Relaxed structures from a DFT study of a free-standing (110) film of 8 cation layers cut from monoclinic (P21/c) ZrO2; at -3% biaxial strain, bare

They can include metastable forms, forms that only their symmetry keeps from distorting, and reference structures, such as a clean host or a free molecule. Many lattices were held, and may come from another functional. Learned potentials proposed many of the starting structures, and made any amorphous part.

A bulk crystal (ZrO2), relaxed in r2SCAN+rVV10 with the lattice of the film's plane held:
{"group": "P-1", "cell": {"a": 5.063, "b": 5.133, "c": 5.228, "alpha": 90.64, "beta": 92.64, "gamma": 98.31}, "sites": [["O", "2i", 0.086, 0.8123, 0.8662], ["O", "2i", 0.0884, 0.3132, 0.6291], ["O", "2i", 0.4428, 0.4881, 0.239], ["O", "2i", 0.4497, 0.985, 0.2596], ["Zr", "2i", 0.2709, 0.2097, 0.9605], ["Zr", "2i", 0.2807, 0.7123, 0.537]]}

A film (32 O and 16 Zr atoms), relaxed in r2SCAN+rVV10:
48
Lattice="5.1326 0 0 -0.7899 7.0645 0 0 0 27.3" pbc="T T F"
O 0.788 1.726 7.029
O 3.403 1.891 6.987
O 2.229 6.11 7.139
Zr 4.748 3.381 7.351
O -0.32 5.42 7.391
Zr 4.625 0.153 7.492
O 1.357 3.742 8.407
Zr 2.168 1.931 8.698
Zr 1.373 5.697 8.881
O 3.962 3.114 9.125
O 0.882 0.284 9.173
O 3.513 0.319 9.275
O 2.59 5.239 10.634
O 0.044 5.11 10.69
O 2.061 2.471 10.762
Zr 3.966 6.857 10.942
Zr 3.879 3.534 11.149
O 4.634 1.702 11.586
O 1.488 0.11 11.987
Zr 1.398 5.348 12.476
Zr 1.36 2.001 12.663
O 3.283 6.342 12.837
O 0.114 3.751 12.912
O 2.702 3.654 12.955
O 2.643 1.525 14.345
O 0.098 1.428 14.388
O 1.271 5.902 14.463
Zr 3.984 3.178 14.637
Zr 3.156 6.895 14.824
O 3.856 5.069 15.313
O 0.711 3.477 15.713
Zr 1.465 1.645 16.15
Zr 0.589 5.386 16.358
O 3.284 2.707 16.538
O 0.168 0.069 16.61
O 1.964 7.004 16.666
O 1.833 4.86 18.025
O 4.463 4.895 18.127
O 1.381 2.066 18.174
Zr 3.183 6.546 18.419
Zr 3.178 3.247 18.602
O 3.987 1.436 18.895
Zr 0.721 5.026 19.808
Zr 0.597 1.798 19.949
O -0.256 6.824 19.907
O 2.328 6.131 20.161
O 1.942 3.287 20.313
O 4.558 3.453 20.27
